Relaxed structures: Fm-3m Au(111) on Pnma SrCaSi(100)

6 cells of Au(111) on 1 of SrCaSi(100), with [1-21] along [010]; the film is strained by +4.4% and −2.5% in the plane and −1.3% along its normal. The learned potential PET-MAD placed the film on the substrate, for up to three pairs of terminations. DFT then relaxed up to 6 Å on each side of the interface, with the rest of the substrate held and the rest of the film rigid, and the same atoms of each slab alone.

The interface (30 Au, 12 Ca, 12 Si and 12 Sr atoms), relaxed in r2SCAN+rVV10:
66
Lattice="4.911 0 0 0 9.1053 0 0 0 50.4" pbc="T T F"
Sr 1.228 7.402 7.637
Ca 1.222 3.647 8.269
Si 3.684 5.574 8.881
Si 1.226 0.948 9.458
Ca 3.684 8.548 10.033
Sr 3.685 2.92 10.991
Sr 1.229 6.197 11.364
Ca 1.227 0.663 12.444
Si 3.683 8.139 13.079
Si 1.228 3.587 13.352
Ca 3.683 5.227 14.04
Sr 3.683 1.633 15.059
Sr 1.228 7.472 15.405
Ca 1.228 3.878 16.424
Si 3.683 5.519 17.112
Si 1.228 0.966 17.385
Ca 3.683 8.431 18.073
Sr 3.683 2.92 19.092
Sr 1.228 6.186 19.438
Ca 1.228 0.674 20.457
Si 3.683 8.139 21.145
Si 1.228 3.587 21.418
Ca 3.683 5.227 22.106
Sr 3.683 1.633 23.125
Sr 1.228 7.472 23.471
Ca 1.228 3.878 24.49
Si 3.683 5.519 25.178
Si 1.228 0.966 25.451
Ca 3.683 8.424 26.122
Sr 3.685 2.837 27.145
Sr 1.224 6.242 27.563
Ca 1.246 0.529 28.902
Si 3.692 7.892 29.039
Si 1.234 3.601 29.083
Ca 3.632 5.033 30.566
Au 0.941 2.756 31.212
Sr 3.84 0.009 31.991
Au 1.458 4.646 33.207
Au 3.892 3.084 33.281
Au 3.89 6.081 33.354
Au 1.409 7.512 33.367
Au 1.426 1.356 33.462
Au 3.233 1.435 35.623
Au 0.722 2.993 35.672
Au 3.132 4.471 35.691
Au 0.706 5.989 35.707
Au 3.195 7.585 35.665
Au 0.718 9.019 35.695
Au 4.91 1.45 38.017
Au 2.454 2.968 38.017
Au 4.91 4.486 38.017
Au 2.454 6.003 38.017
Au 4.91 7.521 38.017
Au 2.454 9.038 38.017
Au 1.705 1.446 40.355
Au 4.161 2.963 40.355
Au 1.705 4.481 40.355
Au 4.161 5.998 40.355
Au 1.705 7.516 40.355
Au 4.161 9.034 40.355
Au 3.408 1.438 42.742
Au 0.953 2.956 42.742
Au 3.408 4.473 42.742
Au 0.953 5.991 42.742
Au 3.408 7.509 42.742
Au 0.953 9.026 42.742

The slab of Pnma SrCaSi(100) alone (12 Ca, 12 Si and 12 Sr atoms), relaxed in r2SCAN+rVV10:
36
Lattice="4.911 0 0 0 9.1053 0 0 0 38.4" pbc="T T F"
Sr 1.228 7.402 7.571
Ca 1.222 3.647 8.203
Si 3.684 5.574 8.815
Si 1.226 0.948 9.392
Ca 3.684 8.548 9.967
Sr 3.685 2.92 10.924
Sr 1.229 6.197 11.298
Ca 1.227 0.663 12.378
Si 3.683 8.139 13.013
Si 1.228 3.587 13.285
Ca 3.683 5.227 13.974
Sr 3.683 1.633 14.993
Sr 1.228 7.472 15.339
Ca 1.228 3.878 16.358
Si 3.683 5.519 17.046
Si 1.228 0.966 17.319
Ca 3.683 8.431 18.007
Sr 3.683 2.92 19.026
Sr 1.228 6.186 19.372
Ca 1.228 0.674 20.391
Si 3.683 8.139 21.079
Si 1.228 3.587 21.352
Ca 3.683 5.227 22.04
Sr 3.683 1.633 23.059
Sr 1.228 7.472 23.405
Ca 1.228 3.878 24.424
Si 3.683 5.519 25.112
Si 1.228 0.966 25.385
Ca 3.683 8.418 26.044
Sr 3.684 2.897 27.088
Sr 1.228 6.17 27.505
Ca 1.227 0.552 28.458
Si 3.682 8.16 29.018
Si 1.227 3.529 29.589
Ca 3.683 5.475 30.234
Sr 3.682 1.728 30.842

The strained slab of Fm-3m Au(111) alone (30 Au atoms), relaxed in r2SCAN+rVV10:
30
Lattice="4.911 0 0 0 9.1053 0 0 0 23.04" pbc="T T F"
Au 1.441 1.448 6.828
Au 3.896 2.966 6.828
Au 1.441 4.483 6.828
Au 3.896 6.001 6.828
Au 1.441 7.518 6.828
Au 3.896 9.036 6.828
Au 3.155 1.446 9.185
Au 0.699 2.964 9.185
Au 3.155 4.481 9.185
Au 0.699 5.999 9.185
Au 3.155 7.516 9.185
Au 0.699 9.034 9.185
Au 4.87 1.444 11.52
Au 2.415 2.962 11.52
Au 4.87 4.479 11.52
Au 2.415 5.997 11.52
Au 4.87 7.514 11.52
Au 2.415 9.032 11.52
Au 1.666 1.44 13.859
Au 4.121 2.957 13.859
Au 1.666 4.475 13.859
Au 4.121 5.992 13.859
Au 1.666 7.51 13.859
Au 4.121 9.027 13.859
Au 3.369 1.432 16.245
Au 0.913 2.95 16.245
Au 3.369 4.467 16.245
Au 0.913 5.985 16.245
Au 3.369 7.502 16.245
Au 0.913 9.02 16.245
